Relaxed structures: Amm2 BaTiO3(100) on P63/mmc MoS2(0001)

5 cells of BaTiO3(100) on 9 of MoS2(0001), with [010] along [1-100]; the film is strained by +0.5% and −3.0% in the plane and +1.1% along its normal. The learned potential PET-MAD placed the film on the substrate, for up to three pairs of terminations. DFT then relaxed up to 6 Å on each side of the interface, with the rest of the substrate held and the rest of the film rigid, and the same atoms of each slab alone.

The interface (25 Ba, 36 Mo, 75 O, 72 S and 25 Ti atoms), relaxed in r2SCAN+rVV10:
233
Lattice="0 5.4989 0 -14.2865 -2.7494 0 0 0 56" pbc="T T F"
S -12.7 -1.832 6.619
S -9.526 -1.832 6.619
S -11.113 0.918 6.619
S -7.938 0.918 6.619
S -4.763 0.918 6.619
S -1.589 0.918 6.619
S -6.351 3.667 6.619
S -3.176 3.667 6.619
S -0.001 3.667 6.619
Mo -11.114 -0.916 8.174
Mo -7.939 -0.916 8.174
Mo -4.764 -0.916 8.174
Mo -12.701 1.833 8.174
Mo -9.527 1.833 8.174
Mo -6.352 1.833 8.174
Mo -3.177 1.833 8.174
Mo -0.002 1.833 8.174
Mo -1.59 4.583 8.174
S -12.701 -1.831 9.73
S -9.526 -1.831 9.73
S -11.114 0.918 9.73
S -7.939 0.918 9.73
S -4.764 0.918 9.73
S -1.589 0.918 9.73
S -6.352 3.668 9.73
S -3.177 3.668 9.73
S -0.002 3.668 9.73
S -11.112 -0.916 12.78
S -7.937 -0.916 12.78
S -4.762 -0.916 12.78
S -12.699 1.833 12.78
S -9.524 1.833 12.78
S -6.349 1.833 12.78
S -3.175 1.833 12.78
S 0 1.833 12.78
S -1.587 4.582 12.78
Mo -12.699 -1.833 14.335
Mo -9.524 -1.833 14.335
Mo -11.112 0.916 14.335
Mo -7.937 0.916 14.335
Mo -4.762 0.916 14.335
Mo -1.587 0.916 14.335
Mo -6.349 3.666 14.335
Mo -3.175 3.666 14.335
Mo 0 3.666 14.335
S -11.112 -0.916 15.891
S -7.937 -0.916 15.891
S -4.762 -0.916 15.891
S -12.699 1.833 15.891
S -9.524 1.833 15.891
S -6.349 1.833 15.891
S -3.175 1.833 15.891
S 0 1.833 15.891
S -1.587 4.582 15.891
S -12.699 -1.833 18.981
S -9.524 -1.833 18.981
S -11.112 0.916 18.981
S -7.937 0.916 18.981
S -4.762 0.916 18.981
S -1.587 0.916 18.981
S -6.349 3.666 18.981
S -3.175 3.666 18.981
S 0 3.666 18.981
Mo -11.112 -0.916 20.536
Mo -7.937 -0.916 20.536
Mo -4.762 -0.916 20.536
Mo -12.699 1.833 20.536
Mo -9.524 1.833 20.536
Mo -6.349 1.833 20.536
Mo -3.175 1.833 20.536
Mo 0 1.833 20.536
Mo -1.587 4.582 20.536
S -12.699 -1.833 22.092
S -9.524 -1.833 22.092
S -11.112 0.916 22.092
S -7.937 0.916 22.092
S -4.762 0.916 22.092
S -1.587 0.916 22.092
S -6.349 3.666 22.092
S -3.175 3.666 22.092
S 0 3.666 22.092
S -11.112 -0.933 25.17
S -7.937 -0.932 25.173
S -12.696 1.817 25.17
S -9.522 1.818 25.171
S -6.349 1.818 25.171
S -3.174 1.818 25.171
S 0 1.818 25.171
S -4.76 4.566 25.171
S -1.584 4.566 25.173
Mo -12.7 -1.85 26.726
Mo -14.281 0.901 26.726
Mo -11.108 0.901 26.726
Mo -7.935 0.903 26.726
Mo -4.761 0.901 26.727
Mo -1.588 0.902 26.726
Mo -9.526 3.649 26.726
Mo -6.347 3.649 26.726
Mo -3.172 3.649 26.727
S -11.117 -0.928 28.274
S -7.937 -0.937 28.27
S -12.689 1.819 28.279
S -9.524 1.816 28.281
S -6.345 1.817 28.283
S -3.179 1.819 28.281
S -0.001 1.814 28.278
S -4.757 4.571 28.271
S -1.582 4.563 28.273
O -13.482 -2.308 31.427
Ba -13.515 0.433 31.395
O -10.625 0.442 31.427
Ba -7.8 0.442 31.392
O -4.911 0.444 31.427
Ba -2.085 0.438 31.394
Ba -10.656 3.177 31.397
O -7.768 3.188 31.427
Ba -4.942 3.174 31.398
O -2.054 3.188 31.427
Ti -13.531 -2.325 33.284
O -12.046 -0.93 33.34
O -9.194 -0.935 33.339
O -6.331 -0.931 33.339
Ti -10.673 0.423 33.284
Ti -4.959 0.423 33.285
O -12.05 1.815 33.341
O -9.188 1.82 33.342
O -6.337 1.815 33.343
O -3.474 1.82 33.343
O -0.623 1.814 33.341
Ti -7.816 3.175 33.285
Ti -2.102 3.174 33.285
O -3.479 4.564 33.339
O -0.616 4.568 33.34
O -13.492 -2.302 35.409
Ba -13.493 0.424 35.376
O -10.635 0.447 35.409
Ba -7.779 0.425 35.376
O -4.92 0.447 35.409
Ba -2.064 0.424 35.376
Ba -10.637 3.173 35.376
O -7.777 3.198 35.409
Ba -4.922 3.173 35.376
O -2.062 3.198 35.409
Ti -13.473 -2.377 37.333
Ti -10.616 0.372 37.333
Ti -4.901 0.372 37.333
Ti -7.758 3.121 37.333
Ti -2.044 3.121 37.333
O -12.064 -0.899 37.392
O -9.226 -0.889 37.389
O -6.349 -0.899 37.392
O -12.083 1.861 37.389
O -9.206 1.851 37.392
O -6.368 1.86 37.389
O -3.492 1.851 37.392
O -0.654 1.861 37.389
O -3.511 4.61 37.389
O -0.635 4.6 37.392
O -13.493 -2.3 39.421
Ba -13.491 0.432 39.37
Ba -7.776 0.431 39.37
O -4.921 0.45 39.421
Ba -2.061 0.432 39.37
O -10.636 0.45 39.421
Ba -10.633 3.181 39.37
O -7.779 3.199 39.421
Ba -4.919 3.181 39.37
O -2.064 3.199 39.421
Ti -13.473 -2.377 41.346
Ti -10.616 0.372 41.346
Ti -4.901 0.372 41.346
Ti -7.758 3.121 41.346
Ti -2.044 3.121 41.346
O -12.064 -0.899 41.405
O -9.226 -0.889 41.403
O -6.349 -0.899 41.405
O -12.083 1.861 41.403
O -9.206 1.851 41.405
O -6.368 1.86 41.403
O -3.492 1.851 41.405
O -0.654 1.861 41.403
O -3.511 4.61 41.403
O -0.635 4.6 41.405
O -13.493 -2.3 43.434
Ba -13.491 0.432 43.383
Ba -7.776 0.431 43.383
O -4.921 0.45 43.434
Ba -2.061 0.432 43.383
O -10.636 0.45 43.434
Ba -10.633 3.181 43.383
O -7.779 3.199 43.434
Ba -4.919 3.181 43.383
O -2.064 3.199 43.434
Ti -13.491 -2.391 45.369
O -12.046 -0.878 45.409
O -9.226 -0.879 45.41
O -6.331 -0.878 45.409
Ti -10.634 0.359 45.369
Ti -4.919 0.358 45.369
O -12.083 1.871 45.41
O -9.188 1.871 45.409
O -6.369 1.871 45.41
O -3.474 1.871 45.409
O -0.654 1.871 45.41
Ti -7.776 3.108 45.369
Ti -2.062 3.108 45.369
O -3.511 4.62 45.41
O -0.617 4.621 45.409
O -13.492 -2.276 47.418
O -10.635 0.474 47.418
O -4.92 0.474 47.418
O -7.777 3.223 47.418
O -2.063 3.223 47.418
Ba -13.489 0.423 47.475
Ba -7.775 0.423 47.475
Ba -2.06 0.423 47.475
Ba -10.632 3.172 47.475
Ba -4.918 3.172 47.475
Ti -13.491 -2.394 49.295
Ti -10.633 0.355 49.295
Ti -4.919 0.355 49.295
Ti -7.776 3.105 49.295
Ti -2.061 3.105 49.295
O -12.028 -0.823 49.424
O -9.238 -0.824 49.426
O -6.314 -0.823 49.424
O -12.096 1.925 49.426
O -9.171 1.927 49.424
O -6.381 1.925 49.426
O -3.457 1.927 49.424
O -0.666 1.925 49.426
O -3.524 4.675 49.426
O -0.599 4.676 49.424

The strained slab of Amm2 BaTiO3(100) alone (25 Ba, 75 O and 25 Ti atoms), relaxed in r2SCAN+rVV10:
125
Lattice="0 5.4989 0 -14.2865 -2.7494 0 0 0 32" pbc="T T F"
O -13.499 -2.319 6.988
Ba -13.474 0.426 7.017
O -10.642 0.43 6.988
Ba -7.76 0.426 7.016
O -4.927 0.43 6.988
Ba -2.045 0.426 7.016
Ba -10.617 3.176 7.016
O -7.784 3.179 6.988
Ba -4.902 3.176 7.016
O -2.07 3.18 6.988
Ti -13.451 -2.328 8.88
O -12.074 -0.949 8.914
O -9.22 -0.941 8.914
O -6.359 -0.949 8.914
Ti -10.594 0.422 8.88
Ti -4.879 0.422 8.88
O -12.077 1.809 8.914
O -9.216 1.8 8.914
O -6.362 1.808 8.914
O -3.502 1.8 8.913
O -0.648 1.808 8.914
Ti -7.736 3.171 8.88
Ti -2.022 3.172 8.88
O -0.644 4.55 8.914
O -3.505 4.558 8.914
O -13.497 -2.311 10.966
Ba -13.48 0.416 10.969
O -10.64 0.438 10.966
Ba -7.765 0.416 10.969
O -4.925 0.438 10.966
Ba -2.051 0.416 10.969
Ba -10.622 3.165 10.969
O -7.782 3.188 10.966
Ba -4.908 3.165 10.969
O -2.068 3.188 10.966
Ti -13.47 -2.386 12.914
Ti -10.613 0.364 12.914
Ti -4.898 0.364 12.914
Ti -7.756 3.113 12.914
Ti -2.041 3.113 12.914
O -12.061 -0.907 12.973
O -9.223 -0.897 12.97
O -6.346 -0.907 12.973
O -9.204 1.843 12.973
O -3.489 1.843 12.973
O -12.08 1.852 12.97
O -6.365 1.852 12.97
O -0.651 1.852 12.97
O -3.508 4.602 12.97
O -0.632 4.592 12.973
O -13.49 -2.308 15.002
Ba -13.488 0.423 14.951
O -10.633 0.442 15.002
Ba -7.773 0.423 14.951
O -4.918 0.442 15.002
Ba -2.058 0.423 14.951
Ba -10.63 3.173 14.951
O -7.776 3.191 15.002
Ba -4.916 3.173 14.951
O -2.061 3.191 15.002
Ti -13.47 -2.386 16.927
Ti -10.613 0.364 16.927
Ti -4.898 0.364 16.927
Ti -7.756 3.113 16.927
Ti -2.041 3.113 16.927
O -12.061 -0.907 16.986
O -9.223 -0.897 16.983
O -6.346 -0.907 16.986
O -9.204 1.843 16.986
O -3.489 1.843 16.986
O -12.08 1.852 16.983
O -6.365 1.852 16.983
O -0.651 1.852 16.983
O -3.508 4.602 16.983
O -0.632 4.592 16.986
O -13.49 -2.308 19.015
Ba -13.488 0.423 18.964
O -10.633 0.442 19.015
Ba -7.773 0.423 18.964
O -4.918 0.442 19.015
Ba -2.058 0.423 18.964
Ba -10.63 3.173 18.964
O -7.776 3.191 19.015
Ba -4.916 3.173 18.964
O -2.061 3.191 19.015
Ti -13.488 -2.399 20.95
Ti -10.631 0.35 20.95
Ti -4.916 0.35 20.95
Ti -7.773 3.1 20.95
Ti -2.059 3.1 20.95
O -12.043 -0.886 20.99
O -9.223 -0.887 20.99
O -6.328 -0.886 20.99
O -12.08 1.863 20.99
O -9.186 1.863 20.99
O -6.366 1.863 20.99
O -3.471 1.863 20.99
O -0.651 1.863 20.99
O -3.509 4.612 20.99
O -0.614 4.612 20.99
O -13.489 -2.284 22.999
O -10.632 0.466 22.999
O -4.917 0.466 22.999
O -7.774 3.215 22.999
O -2.06 3.215 22.999
Ba -13.487 0.415 23.056
Ba -7.772 0.415 23.056
Ba -2.057 0.415 23.056
Ba -10.629 3.164 23.056
Ba -4.915 3.164 23.056
Ti -13.488 -2.402 24.876
Ti -10.63 0.347 24.876
Ti -4.916 0.347 24.876
Ti -7.773 3.096 24.876
Ti -2.059 3.096 24.876
O -12.026 -0.831 25.005
O -9.235 -0.833 25.007
O -6.311 -0.831 25.005
O -12.093 1.917 25.007
O -9.168 1.919 25.005
O -6.378 1.917 25.007
O -3.454 1.919 25.005
O -0.663 1.917 25.007
O -3.521 4.666 25.007
O -0.597 4.668 25.005

The interface (25 Ba, 36 Mo, 75 O, 72 S and 25 Ti atoms), relaxed in r2SCAN+rVV10:
233
Lattice="0 5.4989 0 -14.2865 -2.7494 0 0 0 56" pbc="T T F"
S -12.7 -1.832 6.844
S -9.526 -1.832 6.844
S -11.113 0.918 6.844
S -7.938 0.918 6.844
S -4.763 0.918 6.844
S -1.589 0.918 6.844
S -6.351 3.667 6.844
S -3.176 3.667 6.844
S -0.001 3.667 6.844
Mo -11.114 -0.916 8.399
Mo -7.939 -0.916 8.399
Mo -4.764 -0.916 8.399
Mo -12.701 1.833 8.399
Mo -9.527 1.833 8.399
Mo -6.352 1.833 8.399
Mo -3.177 1.833 8.399
Mo -0.002 1.833 8.399
Mo -1.59 4.583 8.399
S -12.701 -1.831 9.955
S -9.526 -1.831 9.955
S -11.114 0.918 9.955
S -7.939 0.918 9.955
S -4.764 0.918 9.955
S -1.589 0.918 9.955
S -6.352 3.668 9.955
S -3.177 3.668 9.955
S -0.002 3.668 9.955
S -11.112 -0.916 13.005
S -7.937 -0.916 13.005
S -4.762 -0.916 13.005
S -12.699 1.833 13.005
S -9.524 1.833 13.005
S -6.349 1.833 13.005
S -3.175 1.833 13.005
S 0 1.833 13.005
S -1.587 4.582 13.005
Mo -12.699 -1.833 14.56
Mo -9.524 -1.833 14.56
Mo -11.112 0.916 14.56
Mo -7.937 0.916 14.56
Mo -4.762 0.916 14.56
Mo -1.587 0.916 14.56
Mo -6.349 3.666 14.56
Mo -3.175 3.666 14.56
Mo 0 3.666 14.56
S -11.112 -0.916 16.116
S -7.937 -0.916 16.116
S -4.762 -0.916 16.116
S -12.699 1.833 16.116
S -9.524 1.833 16.116
S -6.349 1.833 16.116
S -3.175 1.833 16.116
S 0 1.833 16.116
S -1.587 4.582 16.116
S -12.699 -1.833 19.206
S -9.524 -1.833 19.206
S -11.112 0.916 19.206
S -7.937 0.916 19.206
S -4.762 0.916 19.206
S -1.587 0.916 19.206
S -6.349 3.666 19.206
S -3.175 3.666 19.206
S 0 3.666 19.206
Mo -11.112 -0.916 20.762
Mo -7.937 -0.916 20.762
Mo -4.762 -0.916 20.762
Mo -12.699 1.833 20.762
Mo -9.524 1.833 20.762
Mo -6.349 1.833 20.762
Mo -3.175 1.833 20.762
Mo 0 1.833 20.762
Mo -1.587 4.582 20.762
S -12.699 -1.833 22.317
S -9.524 -1.833 22.317
S -11.112 0.916 22.317
S -7.937 0.916 22.317
S -4.762 0.916 22.317
S -1.587 0.916 22.317
S -6.349 3.666 22.317
S -3.175 3.666 22.317
S 0 3.666 22.317
S -11.107 -0.923 25.402
S -7.945 -0.929 25.389
S -12.689 1.819 25.381
S -9.522 1.831 25.407
S -6.347 1.821 25.378
S -3.172 1.833 25.409
S -0.008 1.82 25.38
S -4.752 4.57 25.393
S -1.589 4.574 25.402
Mo -12.712 -1.846 26.934
Mo -14.274 0.902 26.936
Mo -7.924 0.906 26.942
Mo -4.771 0.908 26.943
Mo -6.352 3.65 26.933
Mo -11.112 0.911 26.956
Mo -1.58 0.909 26.955
Mo -9.522 3.66 26.966
Mo -3.171 3.661 26.969
S -11.146 -0.925 28.498
S -7.926 -0.92 28.494
S -4.78 -0.919 28.489
S -12.692 1.828 28.493
S -9.501 1.818 28.513
S -6.346 1.825 28.502
S -3.187 1.817 28.51
S -0.001 1.826 28.499
S -1.552 4.576 28.506
O -13.439 -2.316 31.212
O -4.862 0.44 31.246
O -13.439 0.466 31.212
O -7.718 0.471 31.219
O -2.006 0.47 31.243
O -10.574 3.214 31.249
O -7.718 3.18 31.215
O -4.863 3.211 31.241
O -2.006 3.178 31.24
Ti -11.775 -0.923 31.32
Ti -6.065 -0.923 31.341
O -10.574 0.435 31.252
Ti -8.929 1.826 31.312
Ti -3.212 1.824 31.313
Ti -0.362 4.575 31.328
Ba -0.444 1.825 33.15
O -11.945 -0.924 33.224
Ba -9.017 -0.924 33.153
O -6.227 -0.925 33.217
Ba -11.879 1.825 33.154
O -9.072 1.826 33.226
Ba -6.163 1.825 33.158
O -3.367 1.825 33.238
Ba -3.303 4.574 33.159
O -0.502 4.574 33.215
O -13.389 -2.312 35.224
Ti -11.8 -0.927 35.239
O -10.53 0.438 35.221
O -4.819 0.436 35.225
O -13.391 0.462 35.226
O -7.674 0.459 35.226
O -1.957 0.458 35.224
Ti -8.942 1.822 35.234
Ti -3.225 1.822 35.229
O -10.533 3.21 35.222
O -7.672 3.19 35.225
O -4.821 3.212 35.226
O -1.955 3.19 35.223
Ti -6.086 -0.928 35.256
Ti -0.371 4.571 35.25
O -11.902 -0.916 37.249
Ba -9.042 -0.935 37.199
O -6.188 -0.916 37.249
Ba -11.9 1.815 37.199
O -9.045 1.833 37.249
Ba -6.185 1.815 37.199
O -3.33 1.833 37.249
Ba -0.47 1.815 37.199
Ba -3.328 4.564 37.199
O -0.473 4.582 37.249
O -13.33 -2.265 39.233
Ti -11.882 -0.994 39.175
Ti -6.167 -0.994 39.175
O -13.349 0.494 39.231
O -10.473 0.484 39.233
O -7.635 0.494 39.231
O -4.758 0.485 39.233
O -1.92 0.494 39.231
Ti -9.025 1.755 39.175
Ti -3.31 1.755 39.175
O -10.492 3.244 39.231
O -7.615 3.234 39.233
O -4.777 3.244 39.231
O -1.901 3.234 39.233
Ti -0.453 4.505 39.175
Ba -9.042 -0.935 41.212
Ba -11.9 1.815 41.212
Ba -6.185 1.815 41.212
Ba -0.47 1.815 41.212
Ba -3.328 4.564 41.212
O -11.902 -0.916 41.263
O -6.188 -0.916 41.263
O -9.045 1.833 41.263
O -3.33 1.833 41.263
O -0.473 4.582 41.263
O -13.33 -2.265 43.247
Ti -11.882 -0.994 43.188
Ti -6.167 -0.994 43.188
O -13.349 0.494 43.244
O -10.473 0.484 43.247
O -7.635 0.494 43.244
O -4.758 0.485 43.247
O -1.92 0.494 43.244
Ti -9.025 1.755 43.188
Ti -3.31 1.755 43.188
O -10.492 3.244 43.244
O -7.615 3.234 43.247
O -4.777 3.244 43.244
O -1.901 3.234 43.247
Ti -0.453 4.505 43.188
O -11.908 -0.91 45.23
Ba -9.037 -0.938 45.208
O -6.193 -0.91 45.23
Ba -11.894 1.812 45.208
O -9.051 1.839 45.23
Ba -6.179 1.812 45.208
O -3.336 1.839 45.23
Ba -0.465 1.812 45.208
Ba -3.322 4.561 45.208
O -0.479 4.589 45.23
O -13.332 -2.286 47.26
Ti -11.893 -0.944 47.259
Ti -6.178 -0.944 47.259
O -13.34 0.466 47.26
O -10.474 0.463 47.26
O -7.626 0.466 47.26
O -4.76 0.463 47.26
O -1.911 0.466 47.26
Ti -9.035 1.805 47.259
Ti -3.321 1.805 47.259
O -10.483 3.215 47.26
O -7.617 3.213 47.26
O -4.768 3.215 47.26
O -1.902 3.213 47.26
Ti -0.463 4.555 47.259
Ba -9.034 -0.931 49.142
Ba -11.892 1.819 49.142
Ba -6.177 1.819 49.142
Ba -0.463 1.819 49.142
Ba -3.32 4.568 49.142
O -11.907 -0.911 49.182
O -6.193 -0.911 49.182
O -9.05 1.838 49.182
O -3.336 1.838 49.182
O -0.478 4.587 49.182

The strained slab of Amm2 BaTiO3(100) alone (25 Ba, 75 O and 25 Ti atoms), relaxed in r2SCAN+rVV10:
125
Lattice="0 5.4989 0 -14.2865 -2.7494 0 0 0 32" pbc="T T F"
O -13.226 -2.288 7.024
O -13.226 0.426 7.023
O -7.511 0.426 7.023
O -1.796 0.427 7.023
O -10.368 0.46 7.023
O -4.653 0.461 7.023
O -10.368 3.177 7.023
O -7.511 3.211 7.024
O -4.653 3.176 7.023
O -1.796 3.21 7.024
Ti -12.023 -0.931 7.141
Ti -6.309 -0.931 7.141
Ti -9.166 1.819 7.141
Ti -3.452 1.818 7.141
Ti -0.594 4.568 7.141
O -11.879 -0.93 9.029
Ba -9.077 -0.931 8.951
O -6.165 -0.931 9.029
Ba -11.935 1.818 8.95
O -9.022 1.819 9.029
Ba -6.22 1.818 8.95
O -3.307 1.819 9.029
Ba -0.505 1.818 8.951
Ba -3.363 4.567 8.95
O -0.45 4.568 9.029
O -13.28 -2.295 11.032
O -13.283 0.433 11.032
O -7.568 0.433 11.032
O -1.853 0.433 11.032
O -10.423 0.455 11.032
O -4.709 0.455 11.032
O -10.425 3.182 11.032
O -7.566 3.204 11.032
O -4.711 3.182 11.032
O -1.851 3.204 11.032
Ti -12.016 -0.934 11.052
Ti -6.301 -0.934 11.052
Ti -9.159 1.816 11.052
Ti -3.444 1.816 11.052
Ti -0.587 4.565 11.052
Ba -9.054 -0.941 13.007
Ba -11.912 1.808 13.007
Ba -6.197 1.808 13.007
Ba -0.482 1.808 13.007
Ba -3.34 4.558 13.007
O -11.914 -0.922 13.058
O -6.2 -0.922 13.058
O -9.057 1.827 13.058
O -3.342 1.827 13.058
O -0.485 4.576 13.058
O -13.342 -2.271 15.042
Ti -11.894 -1 14.983
Ti -6.18 -1 14.983
O -13.361 0.488 15.04
O -10.485 0.478 15.042
O -7.647 0.488 15.04
O -4.77 0.478 15.042
O -1.932 0.488 15.04
Ti -9.037 1.749 14.983
Ti -3.322 1.749 14.983
O -10.504 3.238 15.04
O -7.628 3.228 15.042
O -4.789 3.238 15.04
O -1.913 3.228 15.042
Ti -0.465 4.498 14.983
Ba -9.054 -0.941 17.02
Ba -11.912 1.808 17.02
Ba -6.197 1.808 17.02
Ba -0.482 1.808 17.02
Ba -3.34 4.558 17.02
O -11.914 -0.922 17.071
O -6.2 -0.922 17.071
O -9.057 1.827 17.071
O -3.342 1.827 17.071
O -0.485 4.576 17.071
Ti -11.894 -1 18.996
Ti -6.18 -1 18.996
Ti -9.037 1.749 18.996
Ti -3.322 1.749 18.996
Ti -0.465 4.498 18.996
O -13.342 -2.271 19.055
O -13.361 0.488 19.053
O -10.485 0.478 19.055
O -7.647 0.488 19.053
O -4.77 0.478 19.055
O -1.932 0.488 19.053
O -10.504 3.238 19.053
O -7.628 3.228 19.055
O -4.789 3.238 19.053
O -1.913 3.228 19.055
O -11.92 -0.916 21.039
Ba -9.049 -0.944 21.016
O -6.205 -0.916 21.039
Ba -11.906 1.806 21.016
O -9.063 1.833 21.039
Ba -6.191 1.806 21.016
O -3.348 1.833 21.039
Ba -0.477 1.806 21.016
Ba -3.334 4.555 21.016
O -0.491 4.583 21.039
O -13.344 -2.292 23.069
Ti -11.905 -0.95 23.067
Ti -6.19 -0.95 23.067
O -13.352 0.46 23.068
O -10.486 0.457 23.069
O -7.638 0.46 23.068
O -4.772 0.457 23.069
O -1.923 0.46 23.068
Ti -9.047 1.799 23.067
Ti -3.333 1.799 23.067
O -10.495 3.209 23.068
O -7.629 3.207 23.069
O -4.78 3.209 23.068
O -1.914 3.206 23.069
Ti -0.475 4.549 23.067
O -11.919 -0.917 24.99
Ba -9.046 -0.937 24.951
O -6.205 -0.917 24.99
Ba -11.904 1.813 24.951
O -9.062 1.832 24.99
Ba -6.189 1.813 24.951
O -3.348 1.832 24.99
Ba -0.475 1.813 24.951
Ba -3.332 4.562 24.951
O -0.49 4.581 24.99
